Relaxed structures: amorphous Al35Si35B18Mg12 oxide

A learned potential made each cell by melting and quenching, and DFT then relaxed it at 0 K.

A cell of the glass, with its volume free (Al13B7Mg5O61Si13), relaxed in r2SCAN+rVV10:
99
Lattice="10.5267 0 0 0 10.5267 0 0 0 10.5267" pbc="T T T"
Si 4.563 2.28 0.014
O 2.719 7.704 0.003
O 1.38 1.755 0.064
O 5.225 7.353 0.078
B 9.105 0.287 0.236
O 4.241 0.771 0.497
Si 1.443 7.159 0.786
Al 6.57 6.591 0.851
O 9.935 0.791 1.208
Al 0.379 2.478 1.232
O 4.567 3.31 1.252
O 9.889 3.859 1.366
O 7.587 7.962 1.472
O 0.761 8.409 1.549
O 7.624 3.174 1.603
B 8.626 4.078 1.739
O 2.16 6.041 1.768
Mg 4.052 7.278 1.764
Si 4.549 0.339 2.049
O 5.563 5.636 1.959
Al 0.136 9.892 2.076
O 6.075 0.785 2.322
O 8.266 5.313 2.344
O 4.365 9.259 2.383
Si 5.083 4.191 2.512
O 1.453 3.003 2.606
Al 7.039 2.101 2.829
Al 2.091 4.678 2.947
O 9.086 9.582 2.919
Si 7.808 8.513 2.994
O 3.531 1.079 3.056
B 8.946 6.215 3.101
O 10.296 6.299 3.143
O 0.697 0.409 3.44
O 3.766 4.389 3.446
Al 2.036 1.652 3.635
O 5.941 3.291 3.6
O 8.584 1.705 3.741
O 8.228 7.161 3.821
O 6.687 9.174 3.897
O 4.601 7.218 4.063
Al 4.957 8.965 4.054
Al 9.599 0.194 4.296
O 1.655 5.392 4.452
Si 0.637 6.598 4.544
O 1.244 8.112 4.67
O 2.374 2.509 5.145
Mg 4.471 3.386 5.116
Si 8.43 2.187 5.353
B 0.686 9.11 5.444
O 9.784 9.267 5.388
O 7.048 1.33 5.518
O 4.204 9.676 5.453
Si 4.712 6.712 5.602
O 8.365 3.714 5.708
O 10.105 6.476 5.749
O 9.78 1.326 5.786
O 5.549 5.284 5.874
O 1.362 10.037 6.142
O 0.311 3.945 6.323
O 3.267 6.567 6.262
Mg 8.721 7.8 6.332
Si 1.737 3.308 6.416
Al 9.426 4.984 6.403
O 5.634 7.824 6.426
O 7.804 6.049 6.494
B 6.674 5.36 6.745
O 5.088 2.491 6.779
Si 6.208 1.347 6.922
Si 4.77 9.197 6.899
Al 0.449 0.71 7.012
O 2.926 4.274 6.986
B 2.883 5.84 7.43
O 5.769 10.395 7.373
O 1.496 2.063 7.576
O 7.466 1.689 7.897
O 1.565 6.239 7.878
O 6.575 4.708 7.958
Mg 4.651 3.989 8.109
O 9.587 5.395 8.235
O 3.935 8.748 8.182
O 10.05 0.091 8.299
O 9.048 8.362 8.273
O 3.886 5.875 8.491
B 9.507 9.512 8.794
Si 0.564 5.564 8.927
Al 8.03 4.901 9
Al 1.865 2.661 9.259
Al 4.009 7.451 9.345
O 3.603 2.828 9.364
Si 7.518 2.119 9.451
O 8.503 3.349 9.536
O 1.122 4.198 9.483
O 5.988 2.472 9.807
O 7.739 6.077 10.202
O 0.268 6.599 10.246
Mg 8.935 7.602 10.24
O 7.984 0.866 10.346
O 9.407 9.536 10.269

A cell of the glass, with its volume free (Al13B7Mg4O60Si13), relaxed in r2SCAN+rVV10:
97
Lattice="10.5289 0 0 0 10.5289 0 0 0 10.5289" pbc="T T T"
O 2.676 5.974 0.251
O 5.176 7.492 0.301
O 2.507 3.129 0.407
O 8.463 3.89 0.365
O 7.014 5.799 0.358
B 9.86 3.388 0.456
O 9.599 1.902 0.723
Si 4.43 8.928 0.733
O 0.989 8.278 1.118
Mg 7.709 9.269 1.075
O 5.603 10.002 1.07
O 4.86 4.521 1.224
Al 3.133 4.558 1.186
O 10.444 4.034 1.589
O 9.146 7.75 1.59
B 10.268 8.513 1.644
Al 8.383 1.834 2.049
Mg 5.668 6.188 2.001
O 6.712 2.439 2.144
O 3.667 8.426 2.07
O 7.755 0.246 2.274
Al 5.948 0.74 2.322
Al 2.075 9.101 2.346
O 2.403 0.25 2.432
Al 5.352 3.475 2.539
O 10.312 9.599 2.52
O 4.321 2.01 2.649
O 2.679 4.63 2.86
O 6.761 7.559 2.961
Si 9.833 4.218 3.081
Al 8.448 7.057 3.141
O 8.689 5.324 3.206
Si 2.949 1.431 3.349
O 1.772 2.534 3.509
O 9.286 2.613 3.462
B 1.733 3.905 3.478
O 5.485 4.926 3.59
O 5.596 0.103 3.899
O 0.59 4.507 4.013
O 1.482 8.543 3.955
Si 10.407 9.128 4.109
Mg 5.875 8.728 4.318
O 9.386 7.925 4.355
O 3.557 6.496 4.666
O 3.179 0.982 4.921
Al 9.872 1.639 4.933
Si 4.514 5.24 4.856
O 10.333 10.481 4.925
Al 6.539 0.851 5.227
O 5.861 2.486 5.153
Al 2.561 7.792 5.178
O 7.348 9.806 5.337
O 3.889 3.823 5.354
O 3.814 8.995 5.537
O 8.294 1.594 5.888
B 4.9 3.052 5.92
O 0.439 2.273 6.075
O 5.508 5.539 6.108
Si 3.637 10.503 6.073
O 6.539 7.889 6.2
O 1.331 7.655 6.364
B 7.461 8.965 6.374
O 5.168 0.406 6.686
O 8.027 5.875 6.828
Si 6.521 6.425 6.914
O 2.522 0.125 7.307
O 4.892 2.886 7.298
Al 1.034 1.359 7.358
O 8.221 9.127 7.439
Si 8.498 1.952 7.477
O 0.006 5.628 7.471
O 8.738 3.53 7.663
Si 0.757 7.042 7.694
Si 9.054 5.09 7.802
Si 5.443 1.519 7.97
O 9.801 1.184 8.211
O 7.07 1.521 8.178
O 5.982 6.491 8.448
O 2.053 2.136 8.572
O 10.411 8.065 8.629
O 2.274 4.698 8.789
O 2.055 7.009 8.752
Al 8.845 8.78 8.981
Al 2.904 0.501 9.225
O 4.565 1.081 9.202
O 8.687 5.63 9.293
B 2.389 5.869 9.486
Si 1.736 3.378 9.569
O 1.212 0.098 9.719
O 0.122 3.46 9.784
Mg 1.513 8.643 9.831
Si 6.412 6.988 9.904
O 7.447 8.189 9.878
Al 10.139 0.759 9.991
O 3.391 9.421 10.099
O 9.141 9.916 10.269
B 8.088 5.059 10.389

A cell of the glass, with its volume free (Al14B6Mg5O63Si14), relaxed in r2SCAN+rVV10:
102
Lattice="10.8786 0 0 0 10.8786 0 0 0 10.8786" pbc="T T T"
O 7.126 0.196 0.399
O 10.702 8.827 0.419
B 7.546 1.49 0.484
O 6.291 6.982 0.998
O 2.476 9.404 0.979
O 8.797 4.127 1.146
Si 9.761 5.464 1.285
Si 7.661 7.778 1.287
O 8.882 6.766 1.62
Al 0.925 9.265 1.729
O 8.089 1.667 1.767
O 0.216 5.407 2.14
O 2.463 3.814 2.206
O 7.504 9.009 2.315
Al 7.604 10.825 2.346
O 10.868 2.799 2.384
O 10.841 10.543 2.447
Al 9.144 2.929 2.468
O 4.691 2.235 2.665
Si 0.935 4.044 2.766
Si 3.85 3.601 3.039
O 4.908 4.792 2.965
O 1.224 8.203 3.08
O 6.085 0.02 3.275
B 10.09 10.342 3.513
O 8.836 0.034 3.712
O 8.639 3.845 3.765
Si 5.132 1.229 3.862
Mg 6.139 8.941 3.873
O 6.398 7.077 4.082
O 0.963 4.462 4.298
Al 5.467 5.634 4.348
O 3.815 0.563 4.468
O 3.446 3.407 4.602
Si 0.904 8.465 4.608
O 10.412 9.466 4.595
O 6.108 2.027 4.967
O 4.047 6.307 5.202
Al 8.406 4.271 5.369
O 6.895 5.183 5.533
O 0.587 7.164 5.494
O 2.013 9.305 5.487
O 1.182 2.065 5.568
Al 0.496 5.446 5.608
O 7.267 8.891 5.557
Mg 8.816 10.117 5.629
O 4.629 9.005 5.67
Si 2.427 3.019 5.779
Al 7.082 7.054 5.779
Al 3.466 10.494 5.851
O 8.473 2.645 6.196
O 9.745 5.076 6.209
Si 7.077 1.803 6.253
Si 4.185 7.468 6.286
O 7.397 0.262 6.513
Mg 10.457 1.988 6.557
O 1.835 4.476 6.553
Al 6.133 9.838 6.672
O 4.881 0.232 6.913
O 3.378 2.613 7.026
O 5.629 7.116 6.996
O 9.952 0.199 7.1
O 2.999 7.679 7.343
Al 1.849 8.996 7.348
O 2.388 10.766 7.33
O 7.866 7.118 7.413
O 6.335 2.329 7.653
O 0.201 9.101 7.823
Al 4.591 1.743 7.854
Mg 9.235 5.893 7.997
B 10.184 10.092 7.985
B 6.618 7.528 8.084
Si 1.613 4.272 8.169
O 6.468 9.017 8.224
O 0.736 2.871 8.304
O 0.585 5.504 8.359
Si 2.55 0.211 8.946
O 8.257 4.349 8.936
Al 6.785 3.388 9.029
O 9.325 9.952 9.142
O 5.069 3.638 9.246
O 2.804 4.378 9.238
O 3.876 1.018 9.295
O 6.363 6.817 9.291
O 9.938 7.315 9.326
O 2.486 9.476 9.289
B 0.447 2.025 9.421
O 1.191 0.888 9.555
B 4.118 4.51 9.675
Mg 7.276 9.977 9.667
Al 0.502 6.429 9.823
Si 9.652 8.658 10.144
O 10.266 2.337 10.163
Al 9.172 3.683 10.302
O 7.545 2.443 10.384
O 1.913 7.172 10.394
O 4.444 5.509 10.547
Si 5.354 6.846 10.539
O 4.39 8.143 10.527
O 10.331 5.222 10.632
Si 2.806 8.497 10.593
O 8.112 8.534 10.757

A cell of the glass, with its volume free (Al13B7Mg4O60Si13), relaxed in r2SCAN+rVV10:
97
Lattice="10.6042 0 0 0 10.6042 0 0 0 10.6042" pbc="T T T"
Si 9.117 4.723 0.038
O 1.622 5.847 0.101
O 6.736 7.284 0.053
O 0.22 1.355 0.298
O 7.514 4.537 0.296
Mg 8.337 8.224 0.367
O 4.218 8.832 0.396
O 8.141 1.231 0.727
O 1.534 8.478 0.86
Si 2.774 9.479 0.873
Mg 5.096 7.085 1.079
Si 9.696 1.139 1.367
O 9.832 4.299 1.42
Mg 5.887 1.116 1.501
O 5.741 3.141 1.529
Al 1.607 6.877 1.514
Al 3.975 3.243 1.56
Si 6.833 4.299 1.763
O 3.902 1.536 1.912
O 3.32 6.797 2.125
O 9.973 10.322 2.092
O 7.894 8.876 2.248
B 9.221 3.458 2.322
O 6.153 5.623 2.386
O 2.818 10.107 2.399
O 9.761 2.233 2.579
O 3.372 4.434 2.61
O 5.938 10.228 2.639
B 3.095 0.798 2.726
O 0.461 6.455 2.711
O 7.957 3.72 2.789
B 6.553 9.101 2.797
B 3.489 5.721 2.997
O 8.712 6.406 3.202
B 9.939 6.973 3.242
Si 9.145 9.473 3.162
O 6.045 7.969 3.444
Al 7.052 6.444 3.733
O 2.514 1.426 3.785
O 10.024 8.288 3.772
O 3.694 6.095 4.292
O 8.438 10.362 4.292
Mg 4.333 8.051 4.535
Si 2.252 2.13 5.197
O 1.953 3.673 5.183
O 6.853 6.031 5.364
O 4.212 9.841 5.409
Al 3.046 5.005 5.561
Si 8.309 10.331 5.899
O 1.329 0.996 5.978
O 4.503 4.156 6.076
O 3.549 1.768 6.224
O 8.616 1.338 6.351
O 6.142 1.923 6.384
O 2.18 6.244 6.429
O 6.96 9.688 6.398
O 9.772 9.883 6.476
Al 3.023 10.532 6.512
O 4.351 7.703 6.563
Si 4.789 2.744 6.771
Al 7.047 5.408 6.921
O 1.972 8.961 6.858
Al 5.279 9.306 6.885
Al 10.441 1.199 6.989
Si 2.834 7.517 7.112
Si 7.501 2.25 7.229
O 7.725 3.825 7.21
O 10.382 2.862 7.418
Al 0.342 9.219 7.59
O 10.197 5.229 7.775
O 4.106 10.357 7.93
O 8 6.693 7.961
B 10.063 3.902 8.18
O 5.828 5.636 8.23
O 0.53 0.199 8.351
O 4.957 2.977 8.355
O 10.441 7.81 8.353
Si 9.553 6.523 8.493
O 5.728 8.666 8.555
O 7.67 1.537 8.678
O 2.882 4.648 8.694
O 2.774 7.347 8.735
O 1.971 2.431 9.008
Al 6.47 7.153 8.969
Al 4.797 4.529 9.136
B 2.744 3.39 9.421
O 9.607 3.727 9.484
Al 4.726 9.826 9.542
Al 1.361 0.968 9.703
Si 2.796 6.032 9.667
O 8.401 9.728 9.78
Si 7.583 0.475 9.914
O 9.375 6.287 10.154
O 2.703 0.006 10.301
O 5.968 0.329 10.261
O 4.326 5.887 10.276
O 3.63 3.406 10.474

A cell of the glass, with its volume free (Al13B7Mg5O61Si13), relaxed in r2SCAN+rVV10:
99
Lattice="10.7126 0 0 0 10.7126 0 0 0 10.7126" pbc="T T T"
O 4.577 4.427 0.53
O 3.222 0.236 0.562
O 10.006 2.091 0.617
O 8.015 3.88 0.584
Si 8.336 2.332 0.721
B 9.928 6.431 0.669
Al 9.328 9.081 0.685
O 1.917 4.518 0.897
O 10.392 5.205 1.115
O 10.202 7.637 1.145
B 10.524 0.968 1.352
O 5.525 1.243 1.381
Si 6.8 7.638 1.37
O 9.743 10.562 1.525
O 7.793 8.913 1.62
Si 4.001 0.83 1.779
O 7.394 6.163 1.769
O 1.001 1.085 1.906
Al 4.349 3.878 2.16
Si 0.948 4.987 2.165
O 5.46 8.027 2.196
O 8.06 1.785 2.26
O 3.378 2.334 2.372
O 5.865 3.731 2.947
O 3.386 5.18 2.863
Mg 8.133 10.524 2.867
Al 1.676 2.22 2.991
O 0.757 3.661 3.017
O 3.945 10.606 3.119
O 0.735 6.237 3.163
Al 6.733 2.27 3.289
Mg 7.194 5.124 3.576
B 5.474 7.875 3.559
O 6.323 0.672 3.946
O 5.454 6.538 4.021
Si 3.91 5.902 4.186
Si 10.374 6.341 4.406
O 9.532 7.705 4.413
O 5.575 8.907 4.406
Si 5.022 10.469 4.373
O 9.317 5.084 4.458
O 1.498 1.627 4.603
O 3.023 7.185 4.59
O 7.579 3.154 4.662
O 9.018 10.35 4.71
O 4.037 4.714 5.244
O 9.799 1.774 5.261
O 1.169 9.007 5.273
Al 9.346 3.562 5.394
Al 10.021 9.041 5.415
Mg 2.3 10.699 5.376
B 8.809 0.763 5.5
B 0.574 1.932 5.649
O 4.18 0.066 5.672
O 0.7 6.414 5.689
Si 1.872 7.563 5.689
O 0.405 3.355 6.092
O 7.767 1.04 6.29
Al 7.006 2.623 6.32
O 6.732 5.736 6.454
O 1.006 0.933 6.675
O 5.464 3.205 6.829
Si 4.265 4.267 6.772
O 8.336 3.708 6.944
O 2.545 7.616 7.111
O 9.783 9.315 7.092
B 5.855 6.49 7.218
O 2.854 3.814 7.355
O 9.111 6.158 7.434
Si 7.862 5.186 7.538
O 4.616 5.814 7.495
Al 1.139 3.767 7.665
O 6.129 7.671 7.747
Si 1.219 0.966 8.294
Al 3.35 6.904 8.432
Si 10.294 9.146 8.602
O 2.838 0.976 8.654
O 0.578 2.367 8.714
Al 10.201 6.288 8.747
O 0.4 4.826 8.825
O 0.362 7.751 8.836
O 0.721 10.312 8.946
O 7.139 5.046 8.958
B 3.551 2.015 9.344
O 4.014 8.187 9.349
Al 5.768 8.39 9.303
O 4.863 1.928 9.448
O 2.888 5.688 9.519
O 9.136 9.307 9.709
Mg 3.61 10.031 9.688
O 5.697 10.048 9.786
O 2.782 3.031 9.889
O 9.133 6.256 10.235
O 7.641 1.422 10.333
Al 5.99 0.95 10.357
Mg 0.352 3.554 10.376
Si 3.164 4.509 10.51
O 6.554 7.314 10.505
Al 7.531 5.441 10.634

A cell of the glass, with its volume free (Al13B7Mg4O60Si13), relaxed in r2SCAN+rVV10:
97
Lattice="10.7006 0 0 0 10.7006 0 0 0 10.7006" pbc="T T T"
O 3.504 7.296 0.046
O 6.79 8.316 0.101
Si 0.021 9.646 0.102
O 8.12 6.176 0.298
O 4.405 9.774 0.393
O 10.546 5.098 0.506
Al 2.84 8.814 0.541
Al 6.474 6.641 0.613
O 0.023 0.425 0.864
O 8.089 1.264 0.871
Si 4.228 0.606 1.089
Al 0.01 3.501 1.099
O 9.87 8.661 1.08
O 2.668 0.379 1.42
O 1.426 2.771 1.977
Al 1.228 0.921 2.074
O 9.489 2.986 2.167
O 6.11 6.167 2.222
O 2.308 8.463 2.151
Si 8.233 1.985 2.306
O 5.002 0.884 2.466
O 4.003 3.583 2.584
Mg 9.484 9.502 2.808
O 6.975 2.719 2.963
Al 5.284 2.471 3.102
Si 2.503 3.406 3.087
O 4.693 7.749 3.209
B 5.405 6.568 3.277
O 0.347 0.181 3.42
O 8.798 0.748 3.351
Si 3.188 8.279 3.448
O 1.782 4.722 3.673
B 10.077 1.049 3.918
O 10.587 6.54 3.977
O 2.543 2.193 4.189
O 8.809 8.464 4.349
O 3.249 9.657 4.285
O 2.486 7.156 4.424
O 5.375 5.819 4.458
Si 1.324 6.027 4.496
O 10.318 2.004 4.793
Si 9.335 7.029 4.915
O 5.022 2.503 4.99
O 8.354 5.696 5.022
Si 3.463 2.089 5.514
O 8.132 3.355 5.891
B 8.684 4.701 5.936
Si 3.583 9.778 5.864
O 1.256 5.947 6.123
Si 5.411 5.967 6.06
O 5.146 9.391 6.073
O 3.424 0.652 6.22
Al 6.367 2.954 6.178
Mg 8.934 9.333 6.219
Al 9.5 2.118 6.309
O 9.832 7.527 6.428
O 8.828 0.537 6.627
O 2.857 3.089 6.636
O 6.422 7.145 6.559
O 2.609 8.826 6.706
O 5.935 4.574 6.762
O 4.002 6.228 6.79
Al 2.517 7.107 6.799
O 9.591 4.893 6.881
Si 5.993 8.584 7.197
O 6.37 1.651 7.31
O 7.411 9.356 7.447
Al 10.557 6.231 7.524
O 10.616 2.453 7.552
Al 7.542 0.457 7.898
B 3.131 2.744 7.961
O 4.408 2.852 8.346
O 1.591 6.752 8.338
O 5.159 8.481 8.558
O 0.929 4.608 8.742
Mg 5.289 4.554 8.705
O 2.182 2.36 8.849
Si 0.679 2.958 8.81
B 1.922 5.558 8.924
O 8.434 1.802 9.003
O 9.691 6.626 9.102
Al 5.563 1.781 9.212
O 6.372 0.171 9.311
B 7.938 3.08 9.325
O 6.608 3.251 9.467
O 8.804 4.117 9.472
O 3.156 5.289 9.47
O 9.566 10.078 9.68
Al 5.707 9.37 9.954
Si 9.325 5.472 10.216
O 5.316 5.87 10.158
B 3.977 6.234 10.163
O 10.685 2.518 10.251
Mg 8.656 8.105 10.263
O 1.443 9.208 10.283
Al 9.376 1.09 10.38
O 4.595 1.657 10.662
